Relaxed structures from a DFT study of gaseous tmeda; name: tetramethylethylenediamine

They can include metastable forms and fragments. An ion may have rearranged or come apart. Learned potentials proposed many of the starting structures.

The neutral form of the molecule with SMILES CN(C)CCN(C)C (6 C, 16 H and 2 N atoms, singlet), relaxed in ωB97X-D3(BJ):
24
pbc="F F F"
C -2.675 -0.902 -0.501
N -1.442 -0.395 0.073
C -1.69 0.354 1.292
C -0.69 0.359 -0.918
C 0.635 0.932 -0.417
N 1.459 0 0.335
C 2.686 0.641 0.772
C 1.728 -1.233 -0.383
H -3.196 -1.537 0.232
H -3.371 -0.092 -0.814
H -2.451 -1.517 -1.387
H -2.279 -0.266 1.985
H -2.255 1.297 1.111
H -0.738 0.595 1.785
H -0.505 -0.311 -1.774
H -1.283 1.214 -1.318
H 0.442 1.803 0.232
H 1.176 1.327 -1.309
H 2.45 1.537 1.367
H 3.334 0.955 -0.077
H 3.264 -0.048 1.407
H 0.788 -1.773 -0.568
H 2.37 -1.88 0.233
H 2.245 -1.061 -1.354

The cation of the molecule with SMILES CN(C)CCN(C)C (6 C, 16 H and 2 N atoms, charge +1, doublet), relaxed in ωB97X-D3(BJ):
24
pbc="F F F"
C 2.41 1.211 -0.518
N 1.647 0.025 -0.861
C 2.331 -1.25 -0.74
C 0.264 0.063 -0.794
C -0.264 -0.063 0.794
N -1.647 -0.025 0.861
C -2.331 1.25 0.74
C -2.41 -1.211 0.518
H 1.855 2.112 -0.81
H 3.372 1.195 -1.05
H 2.62 1.249 0.568
H 3.294 -1.201 -1.267
H 2.533 -1.495 0.32
H 1.72 -2.047 -1.185
H -0.194 -0.787 -1.32
H -0.135 1.02 -1.157
H 0.194 0.787 1.32
H 0.135 -1.02 1.157
H -1.72 2.047 1.185
H -2.532 1.495 -0.32
H -3.294 1.201 1.267
H -1.855 -2.112 0.81
H -3.372 -1.195 1.05
H -2.62 -1.249 -0.568

The neutral form of the molecule with SMILES CN(C)[CH]CN(C)C (6 C, 15 H and 2 N atoms, doublet), relaxed in ωB97X-D3(BJ):
23
pbc="F F F"
C 1.696 -1.231 -0.235
N 1.608 0.216 -0.176
C 2.879 0.902 -0.309
C 0.507 0.842 -0.742
C -0.811 0.149 -0.841
N -1.357 -0.337 0.438
C -1.521 0.734 1.405
C -2.604 -1.05 0.225
H 2.499 -1.572 0.436
H 0.75 -1.672 0.107
H 1.922 -1.594 -1.259
H 2.742 1.976 -0.116
H 3.314 0.785 -1.321
H 3.596 0.507 0.427
H 0.546 1.935 -0.726
H -0.741 -0.735 -1.503
H -1.523 0.848 -1.332
H -1.89 0.319 2.356
H -2.242 1.511 1.065
H -0.553 1.219 1.594
H -2.443 -1.887 -0.473
H -3.404 -0.401 -0.198
H -2.969 -1.464 1.178

The cation of the molecule with SMILES CN(C)[CH]CN(C)C (6 C, 15 H and 2 N atoms, charge +1, singlet), relaxed in ωB97X-D3(BJ):
23
pbc="F F F"
C 1.853 -0.407 0.243
N 1.353 0.891 -0.25
C 2.365 1.965 -0.234
C 0.169 1.116 -0.686
C -1.001 0.188 -0.823
N -1.076 -0.925 0.092
C -1.403 -0.479 1.446
C -2.017 -1.939 -0.386
H 2.234 -0.261 1.264
H 1.041 -1.141 0.227
H 2.682 -0.711 -0.411
H 1.94 2.893 -0.633
H 3.222 1.648 -0.845
H 2.696 2.118 0.802
H 0.003 2.134 -1.058
H -0.941 -0.18 -1.866
H -1.904 0.836 -0.799
H -1.405 -1.343 2.125
H -2.396 0.011 1.501
H -0.646 0.233 1.812
H -1.7 -2.311 -1.371
H -3.051 -1.55 -0.467
H -2.019 -2.785 0.315

The anion of the molecule with SMILES CN(C)[CH]CN(C)C (6 C, 15 H and 2 N atoms, charge -1, singlet), relaxed in ωB97X-D3(BJ):
23
pbc="F F F"
C 1.884 0.504 -1.686
N 1.335 -0.021 -0.452
C 2.32 -0.827 0.227
C 0.041 -0.714 -0.62
C -1.1 0.258 -0.718
N -1.858 0.584 0.541
C -0.961 1.116 1.552
C -2.543 -0.589 1.055
H 1.142 1.157 -2.175
H 2.144 -0.308 -2.412
H 2.801 1.103 -1.509
H 3.248 -0.249 0.418
H 1.902 -1.174 1.184
H 2.61 -1.739 -0.354
H 0.083 -1.351 -1.538
H -1.869 -0.131 -1.415
H -0.807 1.267 -1.106
H -0.189 0.381 1.862
H -0.431 1.995 1.149
H -1.541 1.427 2.441
H -1.841 -1.42 1.275
H -3.271 -0.951 0.307
H -3.101 -0.322 1.973

The neutral form of the molecule with SMILES C[N]CCN(C)C (5 C, 13 H and 2 N atoms, doublet), relaxed in ωB97X-D3(BJ):
20
pbc="F F F"
C 2.831 1.221 -0.314
N 1.568 0.698 -0.762
C 1.229 -0.535 -0.097
C -0.203 -0.996 -0.355
N -1.184 -0.369 0.524
C -1.345 1.055 0.27
C -2.464 -1.053 0.443
H 3.106 2.117 -0.889
H 2.786 1.488 0.761
H 3.639 0.468 -0.415
H 1.405 -0.472 0.996
H 1.927 -1.313 -0.472
H -0.252 -2.082 -0.174
H -0.441 -0.831 -1.429
H -0.39 1.582 0.394
H -2.069 1.473 0.987
H -1.709 1.263 -0.76
H -3.172 -0.603 1.157
H -2.918 -0.996 -0.571
H -2.343 -2.115 0.705

The cation of the molecule with SMILES C[N]CCN(C)C (5 C, 13 H and 2 N atoms, charge +1, singlet), relaxed in ωB97X-D3(BJ):
20
pbc="F F F"
C 1.777 1.547 -0.141
N 0.691 0.627 0.296
C 0.996 -0.849 0.144
C -0.181 -1.38 -0.707
N -1.274 -0.442 -0.471
C -0.645 0.82 -0.492
C -2.087 -0.725 0.715
H 1.432 2.584 -0.037
H 2.667 1.385 0.481
H 2.011 1.336 -1.193
H 1.034 -1.295 1.146
H 1.976 -0.965 -0.334
H -0.464 -2.404 -0.433
H 0.085 -1.371 -1.775
H 0.496 0.815 1.278
H -1.226 1.625 -0.025
H -0.328 1.107 -1.505
H -2.864 0.046 0.815
H -2.591 -1.691 0.579
H -1.505 -0.769 1.658

The anion of the molecule with SMILES C[N]CCN(C)C (5 C, 13 H and 2 N atoms, charge -1, singlet), relaxed in ωB97X-D3(BJ):
20
pbc="F F F"
C 2.388 0.981 -0.882
N 1.043 0.529 -0.895
C 0.969 -0.715 -0.228
C -0.445 -1.31 -0.191
N -1.517 -0.497 0.406
C -1.13 0.07 1.686
C -2.008 0.547 -0.489
H 2.494 1.959 -1.395
H 2.829 1.123 0.155
H 3.128 0.283 -1.387
H 1.356 -0.68 0.842
H 1.621 -1.529 -0.686
H -0.412 -2.269 0.366
H -0.759 -1.542 -1.223
H -0.771 -0.731 2.355
H -2.01 0.541 2.161
H -0.328 0.83 1.592
H -2.874 1.048 -0.016
H -1.218 1.278 -0.741
H -2.357 0.085 -1.428

The neutral form of the molecule with SMILES [CH2]N(C)CCN(C)C (6 C, 15 H and 2 N atoms, doublet), relaxed in ωB97X-D3(BJ):
23
pbc="F F F"
C 2.591 0.584 -0.653
N 1.862 -0.336 0.077
C 1.671 -0.077 1.492
C 0.815 -1.062 -0.62
C -0.386 -0.212 -1.045
N -1.163 0.322 0.067
C -1.942 -0.702 0.743
C -2.013 1.419 -0.364
H 2.762 0.341 -1.706
H 3.361 1.136 -0.111
H 0.964 0.749 1.679
H 2.643 0.168 1.949
H 1.281 -0.983 1.982
H 0.499 -1.906 0.013
H 1.255 -1.501 -1.532
H 0.005 0.639 -1.623
H -1.026 -0.812 -1.734
H -2.694 -1.176 0.073
H -1.289 -1.494 1.136
H -2.477 -0.259 1.597
H -1.398 2.217 -0.806
H -2.549 1.839 0.501
H -2.77 1.106 -1.117

The cation of the molecule with SMILES [CH2]N(C)CCN(C)C (6 C, 15 H and 2 N atoms, charge +1, singlet), relaxed in ωB97X-D3(BJ):
23
pbc="F F F"
C 1.286 -0.114 1.459
N 1.643 0.219 0.279
C 2.744 -0.441 -0.435
C 0.804 1.15 -0.491
C -0.433 0.379 -0.988
N -1.168 -0.193 0.122
C -2.074 0.767 0.751
C -1.86 -1.435 -0.226
H 1.823 -0.911 1.982
H 0.482 0.427 1.956
H 3.2 -1.206 0.205
H 3.492 0.317 -0.705
H 2.348 -0.905 -1.35
H 1.394 1.548 -1.326
H 0.52 1.984 0.165
H -0.101 -0.43 -1.657
H -1.036 1.075 -1.601
H -2.519 0.32 1.651
H -2.893 1.076 0.073
H -1.53 1.675 1.058
H -1.143 -2.168 -0.622
H -2.656 -1.277 -0.979
H -2.321 -1.86 0.677

The anion of the molecule with SMILES [CH2]N(C)CCN(C)C (6 C, 15 H and 2 N atoms, charge -1, singlet), relaxed in ωB97X-D3(BJ):
23
pbc="F F F"
C 1.324 -1.385 1.195
N 1.107 -0.598 -0.044
C 2.158 -0.721 -1.033
C 0.844 0.801 0.228
C -0.454 1.036 1
N -1.708 0.641 0.352
C -1.897 1.213 -0.961
C -1.962 -0.794 0.351
H 1.203 -2.459 0.925
H 2.402 -1.259 1.499
H 3.143 -0.34 -0.659
H 2.3 -1.784 -1.287
H 1.912 -0.168 -1.965
H 1.672 1.266 0.824
H 0.813 1.359 -0.73
H -0.367 0.47 1.94
H -0.527 2.116 1.239
H -1.225 0.781 -1.736
H -1.722 2.303 -0.928
H -2.938 1.046 -1.294
H -3.044 -0.974 0.191
H -1.653 -1.221 1.315
H -1.381 -1.33 -0.423
